Relaxed point defects in ThCu2Al5 (Immm)

Each is one defect in a periodic cell, named by the atoms that it adds and removes. Nearby atoms may have rearranged, and its site needn't be the most stable one. Unless it was free, the lattice is the bulk crystal's, which may come from another functional.

One Th vacancy (Al40Cu16Th7), relaxed in r2SCAN:
63
Lattice="-7.9903 7.1137 0 0 -7.1137 -9.6302 -15.9807 -14.2274 -19.2604" pbc="T T T"
Al -19.974 -12.89 -25.546
Al -17.965 -14.227 -24.086
Th -21.947 -10.67 -24.072
Al -15.963 -15.556 -22.617
Al -19.942 -12.89 -22.598
Al -15.963 -12.899 -22.617
Cu -17.954 -14.227 -21.705
Cu -13.971 -14.227 -21.705
Cu -19.958 -10.67 -21.639
Cu -15.963 -10.683 -21.643
Al -17.906 -12.036 -20.675
Al -14.019 -12.036 -20.675
Al -22.01 -9.305 -20.675
Al -17.973 -9.338 -20.724
Al -19.958 -10.67 -19.257
Al -15.963 -10.545 -19.257
Th -20.02 -7.113 -19.257
Al -14.019 -12.036 -17.839
Al -9.983 -12.002 -17.79
Al -17.973 -9.338 -17.79
Al -13.952 -9.338 -17.79
Cu -15.963 -10.683 -16.871
Cu -11.968 -10.67 -16.874
Cu -17.976 -7.113 -16.845
Cu -13.949 -7.113 -16.845
Al -15.963 -8.454 -15.911
Al -11.952 -8.451 -15.915
Al -15.963 -5.773 -15.911
Al -11.952 -5.776 -15.915
Al -13.961 -7.113 -14.456
Al -9.974 -7.113 -14.428
Th -17.969 -3.556 -14.442
Th -13.957 -3.557 -14.442
Al -11.984 -8.451 -12.968
Al -7.972 -8.454 -12.973
Al -11.984 -5.776 -12.968
Al -7.972 -5.773 -12.973
Cu -9.986 -7.113 -12.038
Cu -5.959 -7.113 -12.038
Cu -11.968 -3.557 -12.009
Cu -7.973 -3.544 -12.013
Al -9.983 -4.888 -11.094
Al -5.962 -4.889 -11.094
Al -13.952 -2.225 -11.094
Al -9.916 -2.191 -11.045
Al -7.973 -3.682 -9.627
Al -11.968 -3.557 -9.627
Th -15.963 0 -9.627
Th -11.905 0 -9.627
Al -5.962 -4.888 -8.159
Al -1.926 -4.922 -8.208
Al -9.916 -2.191 -8.208
Al -6.029 -2.191 -8.208
Cu -3.977 -3.557 -7.244
Cu -7.972 -3.544 -7.24
Cu -9.964 0 -7.178
Cu -5.981 0 -7.178
Al -7.972 -1.328 -6.267
Al -3.993 -1.337 -6.285
Al -7.972 1.329 -6.267
Al -5.97 0 -4.798
Th -9.978 3.557 -4.812
Al -3.961 -1.337 -3.338

One Cu vacancy (Al40Cu15Th8), relaxed in r2SCAN:
63
Lattice="-7.9903 7.1137 0 0 -7.1137 -9.6302 -15.9807 -14.2274 -19.2604" pbc="T T T"
Al -19.953 -12.904 -25.513
Al -17.943 -14.227 -24.06
Th -21.973 -10.73 -24.077
Al -15.967 -15.569 -22.614
Al -19.967 -12.898 -22.614
Al -15.967 -12.885 -22.614
Cu -17.957 -14.227 -21.668
Cu -13.983 -14.227 -21.686
Cu -19.976 -10.674 -21.641
Cu -15.98 -10.667 -21.641
Al -17.982 -12.006 -20.71
Al -13.983 -12.003 -20.705
Al -21.973 -9.338 -20.705
Al -17.974 -9.336 -20.71
Al -15.968 -10.68 -19.254
Al -11.998 -10.68 -19.254
Th -19.989 -7.114 -19.236
Al -9.977 -12.005 -17.797
Al -13.983 -9.37 -17.807
Al -17.967 -9.336 -17.797
Al -13.983 -12.128 -17.699
Cu -15.974 -10.697 -16.87
Cu -11.992 -10.697 -16.87
Cu -13.983 -7.114 -16.854
Cu -17.969 -7.114 -16.826
Al -15.964 -8.461 -15.91
Al -12.002 -8.461 -15.91
Al -15.964 -5.767 -15.91
Al -12.002 -5.767 -15.91
Al -13.983 -7.114 -14.452
Th -5.993 -10.611 -14.447
Al -10.023 -7.114 -14.43
Th -17.978 -3.557 -14.433
Al -11.999 -8.456 -12.984
Al -7.999 -8.443 -12.984
Al -11.999 -5.772 -12.984
Al -7.999 -5.785 -12.984
Cu -5.993 -7.114 -12.163
Cu -10.009 -7.114 -12.038
Cu -11.986 -3.553 -12.011
Cu -7.99 -3.56 -12.011
Al -9.984 -4.892 -11.08
Al -5.993 -4.914 -11.105
Al -13.983 -2.2 -11.105
Al -9.992 -2.222 -11.08
Th -7.985 -7.114 -9.631
Th -4 -7.114 -9.631
Al -7.978 -3.547 -9.623
Al -4.008 -3.547 -9.623
Th -7.977 0 -9.605
Al -5.993 -4.857 -8.177
Al -2.009 -4.891 -8.167
Al -9.999 -2.223 -8.167
Al -5.993 -2.1 -8.069
Cu -7.984 -3.531 -7.24
Cu -4.002 -3.531 -7.24
Cu -9.997 0 -7.195
Al -8.013 -1.324 -6.252
Al -3.973 -1.324 -6.252
Al -8.013 1.324 -6.252
Al -5.993 0 -5.004
Th -9.988 3.557 -4.803
Al -3.986 -1.329 -3.354

One Al vacancy (Al39Cu16Th8), relaxed in r2SCAN:
63
Lattice="-7.9903 7.1137 0 0 -7.1137 -9.6302 -15.9807 -14.2274 -19.2604" pbc="T T T"
Cu -15.98 -17.824 -26.459
Al -19.951 -12.891 -25.541
Th -13.981 -17.78 -24.073
Al -17.972 -14.236 -24.086
Al -15.993 -15.575 -22.605
Al -19.963 -12.891 -22.633
Al -15.993 -12.888 -22.62
Cu -13.998 -14.238 -21.665
Cu -19.971 -10.675 -21.649
Cu -15.976 -10.676 -21.626
Al -17.973 -12.015 -20.71
Al -13.977 -12.015 -20.698
Al -21.953 -9.352 -20.703
Al -17.972 -9.329 -20.733
Th -11.967 -14.225 -19.259
Al -15.997 -10.721 -19.226
Al -11.98 -10.701 -19.246
Al -9.984 -11.978 -17.804
Al -17.972 -9.414 -17.796
Al -13.991 -9.357 -17.799
Al -14.029 -12.034 -17.704
Cu -11.98 -10.655 -16.865
Cu -17.969 -7.132 -16.865
Cu -13.995 -7.129 -16.833
Al -15.994 -8.466 -15.918
Al -11.991 -8.435 -15.887
Al -15.995 -5.766 -15.911
Al -12.042 -5.789 -15.859
Al -9.945 -7.045 -14.7
Th -9.969 -10.585 -14.452
Th -6.005 -10.645 -14.435
Al -14.024 -7.125 -14.431
Al -7.986 -5.783 -13.059
Al -7.978 -8.45 -12.992
Al -11.982 -8.446 -13.001
Al -11.988 -5.788 -13
Cu -9.981 -7.13 -12.191
Cu -5.975 -7.131 -12.064
Cu -11.985 -3.569 -12.012
Cu -7.987 -3.576 -12.017
Al -9.979 -4.927 -11.122
Al -5.997 -4.908 -11.1
Al -13.987 -2.231 -11.072
Al -9.997 -2.237 -11.067
Th -7.992 -7.121 -9.641
Al -8 -3.565 -9.625
Al -3.964 -3.617 -9.621
Th -11.965 0.017 -9.593
Th -7.993 -0.005 -9.6
Al -6.003 -4.901 -8.167
Al -5.97 -2.244 -8.176
Al -9.986 -2.105 -8.072
Al -1.896 -5.129 -7.873
Cu -3.972 -3.611 -7.244
Cu -7.993 -3.517 -7.233
Cu -5.948 -0.042 -7.221
Al -3.976 -1.361 -6.285
Al -7.969 -1.249 -6.295
Cu -7.936 1.277 -6.14
Al -5.996 0.047 -4.841
Th -9.984 3.507 -4.823
Al -3.992 -1.344 -3.363
Cu -1.999 -0.014 -2.423
